Relaxed structures: Cmc21 BaZnF4(010) on P42/nmc ZrO2(100)

3 cells of BaZnF4(010) on 4 of ZrO2(100), with [10-1] along [010]; the film is strained by +3.0% and −0.3% in the plane and −0.9% along its normal. The learned potential PET-MAD placed the film on the substrate, for up to three pairs of terminations. DFT then relaxed up to 6 Å on each side of the interface, with the rest of the substrate held and the rest of the film rigid, and the same atoms of each slab alone.

The interface (18 Ba, 72 F, 88 O, 18 Zn and 44 Zr atoms), relaxed in r2SCAN+rVV10:
240
Lattice="7.1917 0 0 0 10.4024 0 0 0 53.76" pbc="T T F"
O 1.797 0.977 6.947
O 5.393 0.977 6.947
O 1.797 6.178 6.947
O 5.393 6.178 6.947
O 1.797 3.429 7.002
O 5.393 3.429 7.002
O 1.797 8.63 7.002
O 5.393 8.63 7.002
Zr 0 2.107 7.287
Zr 3.595 2.107 7.287
Zr 0 7.309 7.287
Zr 3.595 7.309 7.287
Zr 1.799 4.759 8.552
Zr 5.394 4.759 8.552
Zr 1.799 9.96 8.552
Zr 5.394 9.96 8.552
O 0.001 0.749 8.806
O 3.597 0.749 8.806
O 3.594 3.389 8.839
O 7.19 3.389 8.839
O 0.001 5.95 8.806
O 3.597 5.95 8.806
O 3.594 8.59 8.839
O 7.19 8.59 8.839
O 1.795 4.185 10.616
O 5.391 4.185 10.616
O 1.795 9.386 10.616
O 5.391 9.386 10.616
O 1.799 1.598 10.77
O 5.394 1.598 10.77
Zr 0.003 2.546 10.773
Zr 3.599 2.546 10.773
O 1.799 6.799 10.77
O 5.394 6.799 10.77
Zr 0.003 7.747 10.773
Zr 3.599 7.747 10.773
Zr 1.798 0 12.458
Zr 5.394 0 12.458
O 0 1.041 12.458
O 3.596 1.041 12.458
O 0 3.642 12.458
O 3.596 3.642 12.458
Zr 1.798 5.201 12.458
Zr 5.394 5.201 12.458
O 0 6.242 12.458
O 3.596 6.242 12.458
O 0 8.843 12.458
O 3.596 8.843 12.458
O 1.798 1.56 14.256
O 5.394 1.56 14.256
Zr 0 2.601 14.256
Zr 3.596 2.601 14.256
O 1.798 4.16 14.256
O 5.394 4.16 14.256
O 1.798 6.761 14.256
O 5.394 6.761 14.256
Zr 0 7.802 14.256
Zr 3.596 7.802 14.256
O 1.798 9.361 14.256
O 5.394 9.361 14.256
Zr 1.798 0 16.054
Zr 5.394 0 16.054
O 0 1.041 16.054
O 3.596 1.041 16.054
O 0 3.642 16.054
O 3.596 3.642 16.054
Zr 1.798 5.201 16.054
Zr 5.394 5.201 16.054
O 0 6.242 16.054
O 3.596 6.242 16.054
O 0 8.843 16.054
O 3.596 8.843 16.054
O 1.798 1.56 17.852
O 5.394 1.56 17.852
Zr 0 2.601 17.852
Zr 3.596 2.601 17.852
O 1.798 4.16 17.852
O 5.394 4.16 17.852
O 1.798 6.761 17.852
O 5.394 6.761 17.852
Zr 0 7.802 17.852
Zr 3.596 7.802 17.852
O 1.798 9.361 17.852
O 5.394 9.361 17.852
Zr 1.798 0 19.65
Zr 5.394 0 19.65
O 0 1.041 19.65
O 3.596 1.041 19.65
O 0 3.642 19.65
O 3.596 3.642 19.65
Zr 1.798 5.201 19.65
Zr 5.394 5.201 19.65
O 0 6.242 19.65
O 3.596 6.242 19.65
O 0 8.843 19.65
O 3.596 8.843 19.65
O 1.79 1.594 21.348
Zr 7.187 7.757 21.349
O 5.396 1.583 21.385
Zr 3.595 2.548 21.366
Zr 7.189 2.558 21.36
O 1.792 6.803 21.356
O 5.399 6.773 21.392
Zr 3.6 7.754 21.375
O 1.807 4.185 21.485
O 5.377 4.178 21.472
O 1.832 9.381 21.489
O 5.382 9.382 21.46
O 3.549 0.857 23.228
O 7.172 3.489 23.236
O 3.572 6.081 23.248
O 7.162 8.688 23.211
O 0.027 0.865 23.281
O 3.606 3.504 23.274
O 0.005 6.049 23.314
O 3.678 8.712 23.296
Zr 1.803 4.869 23.503
Zr 5.375 4.924 23.451
Zr 1.79 10.115 23.462
Zr 5.419 10.085 23.48
Zr 3.558 2.225 24.828
Zr 7.159 2.253 24.84
Zr 0.043 7.438 24.829
Zr 3.517 7.496 24.869
O 5.336 1.163 24.966
O 1.754 8.785 25.018
O 1.805 1.133 25.146
O 1.748 3.593 25.11
O 5.461 3.722 25.131
O 1.865 6.303 25.104
O 5.306 6.374 25.1
O 5.607 8.898 25.206
F 6.749 1.711 27.018
F 3.912 2.639 26.964
F 7.177 6.954 26.991
F 3.711 7.856 27.122
Ba 4.737 5.219 27.349
F 1.411 10.049 27.565
F 2.193 4.902 27.821
Ba 6.229 9.267 27.8
Ba 1.719 2.25 28.244
F 4.248 0.414 28.314
Zn 5.324 2.135 28.373
Zn 2.813 9.14 28.495
Zn 0.855 6.022 28.572
F 6.517 3.762 28.665
F 1.57 7.739 29.235
F 6.225 6.583 29.314
F 3.983 3.121 29.534
F 6.461 1.211 29.798
F 2.203 0.138 29.886
F 4.163 8.509 29.885
F 1.368 5.075 30.257
F 6.598 9.107 30.895
F 1.6 2.402 30.955
F 4.118 5.684 30.962
Zn 5.411 7.338 31.004
Zn 0.618 0.396 31.077
Zn 2.999 3.974 31.072
Ba 4.326 0.275 31.834
Ba 6.711 3.81 31.839
Ba 1.97 7.226 31.909
F 4.251 2.96 32.224
F 6.648 6.427 32.224
F 1.854 9.895 32.224
F 6.79 1.123 32.643
F 1.995 4.591 32.643
F 4.392 8.058 32.643
F 3.193 1.119 34.053
F 5.591 4.587 34.053
F 0.796 8.054 34.053
F 0.656 2.961 34.474
F 3.053 6.428 34.474
F 5.451 9.896 34.474
Ba 0.748 0.29 34.84
Ba 3.145 3.757 34.84
Ba 5.543 7.225 34.84
Zn 4.167 0.421 35.638
Zn 6.564 3.889 35.638
Zn 1.77 7.356 35.638
F 5.302 2.202 35.826
F 0.508 5.669 35.826
F 2.905 9.137 35.826
F 2.627 1.535 36.496
F 5.024 5.003 36.496
F 0.23 8.47 36.496
F 0.231 3.265 37.295
F 2.628 6.732 37.295
F 5.025 10.2 37.295
F 0.511 0.468 37.967
F 2.908 3.935 37.967
F 5.305 7.402 37.967
Zn 1.772 2.158 38.156
Zn 4.17 5.625 38.156
Zn 6.567 9.092 38.156
Ba 5.543 2.024 38.952
Ba 0.749 5.491 38.952
Ba 3.146 8.959 38.952
F 3.052 1.226 39.319
F 5.45 4.694 39.319
F 0.655 8.161 39.319
F 0.796 2.857 39.739
F 3.194 6.325 39.739
F 5.591 9.792 39.739
F 4.392 2.853 41.149
F 6.789 6.32 41.149
F 1.995 9.788 41.149
F 6.649 1.227 41.57
F 1.855 4.695 41.57
F 4.252 8.162 41.57
Ba 1.947 2.024 41.935
Ba 4.344 5.491 41.935
Ba 6.741 8.959 41.935
Zn 5.368 2.164 42.723
Zn 0.573 5.632 42.723
Zn 2.971 9.099 42.723
F 4.109 0.474 42.952
F 6.506 3.941 42.952
F 1.712 7.409 42.952
F 3.86 3.257 43.628
F 6.257 6.724 43.628
F 1.463 10.192 43.628
F 6.335 1.474 44.286
F 1.541 4.942 44.286
F 3.938 8.409 44.286
F 1.784 2.155 45.102
F 4.181 5.623 45.102
F 6.578 9.09 45.102
Zn 0.664 0.371 45.379
Zn 3.061 3.839 45.379
Zn 5.458 7.306 45.379
Ba 4.428 0.234 45.849
Ba 6.825 3.702 45.849
Ba 2.031 7.169 45.849
F 4.418 2.822 46.332
F 6.815 6.29 46.332
F 2.021 9.757 46.332
F 6.775 1.153 46.789
F 1.981 4.62 46.789
F 4.378 8.088 46.789

The strained slab of Cmc21 BaZnF4(010) alone (18 Ba, 72 F and 18 Zn atoms), relaxed in r2SCAN+rVV10:
108
Lattice="7.1917 0 0 0 10.4024 0 0 0 33.6" pbc="T T F"
F 4.369 2.887 6.906
F 6.768 6.354 6.906
F 1.975 9.826 6.907
F 6.809 1.085 7.356
F 2.018 4.556 7.355
F 4.418 8.025 7.357
Ba 6.825 8.901 7.85
Ba 2.021 1.972 7.856
Ba 4.422 5.437 7.851
Zn 5.454 2.103 8.309
Zn 0.661 5.57 8.31
Zn 3.059 9.04 8.31
F 4.177 0.422 8.598
F 6.58 3.884 8.588
F 1.786 7.352 8.588
F 3.944 3.205 9.417
F 6.34 6.669 9.415
F 1.544 10.137 9.416
F 6.263 1.519 10.055
F 1.469 4.982 10.057
F 3.865 8.452 10.057
F 1.716 2.202 10.738
F 4.11 5.67 10.738
F 6.506 9.138 10.736
Zn 0.573 0.426 10.98
Zn 2.972 3.894 10.981
Zn 5.368 7.361 10.98
Ba 4.332 0.295 11.721
Ba 6.732 3.76 11.727
Ba 1.939 7.228 11.729
F 4.252 2.952 12.128
F 6.649 6.42 12.128
F 1.855 9.887 12.128
F 6.79 1.116 12.547
F 1.996 4.584 12.547
F 4.393 8.051 12.547
F 3.194 1.112 13.958
F 5.592 4.579 13.958
F 0.797 8.047 13.958
F 0.657 2.954 14.379
F 3.054 6.421 14.379
F 5.452 9.889 14.379
Ba 0.749 0.283 14.744
Ba 3.146 3.75 14.744
Ba 5.544 7.218 14.744
Zn 4.168 0.414 15.542
Zn 6.565 3.881 15.542
Zn 1.77 7.349 15.542
F 5.303 2.195 15.73
F 0.509 5.662 15.73
F 2.906 9.13 15.73
F 2.628 1.528 16.4
F 5.025 4.995 16.4
F 0.231 8.463 16.4
F 0.232 3.258 17.199
F 2.629 6.725 17.199
F 5.026 10.192 17.199
F 0.512 0.46 17.871
F 2.909 3.928 17.871
F 5.306 7.395 17.871
Zn 1.773 2.15 18.06
Zn 4.17 5.618 18.06
Zn 6.568 9.085 18.06
Ba 5.544 2.017 18.856
Ba 0.75 5.484 18.856
Ba 3.147 8.952 18.856
F 3.053 1.219 19.223
F 5.45 4.686 19.223
F 0.656 8.154 19.223
F 0.797 2.85 19.643
F 3.195 6.317 19.643
F 5.592 9.785 19.643
F 4.393 2.846 21.053
F 6.79 6.313 21.053
F 1.996 9.78 21.053
F 6.65 1.22 21.474
F 1.856 4.687 21.474
F 4.253 8.155 21.474
Ba 1.948 2.016 21.84
Ba 4.345 5.484 21.84
Ba 6.742 8.951 21.84
Zn 5.369 2.157 22.627
Zn 0.574 5.625 22.627
Zn 2.971 9.092 22.627
F 4.11 0.467 22.856
F 6.507 3.934 22.856
F 1.712 7.401 22.856
F 3.861 3.25 23.532
F 6.258 6.717 23.532
F 1.464 10.185 23.532
F 6.336 1.467 24.191
F 1.542 4.934 24.191
F 3.939 8.402 24.191
F 1.785 2.148 25.006
F 4.182 5.615 25.006
F 6.579 9.083 25.006
Zn 0.665 0.364 25.283
Zn 3.062 3.831 25.283
Zn 5.459 7.299 25.283
Ba 4.429 0.227 25.753
Ba 6.826 3.695 25.753
Ba 2.032 7.162 25.753
F 4.419 2.815 26.236
F 6.816 6.283 26.236
F 2.022 9.75 26.236
F 6.776 1.146 26.694
F 1.982 4.613 26.694
F 4.379 8.08 26.694
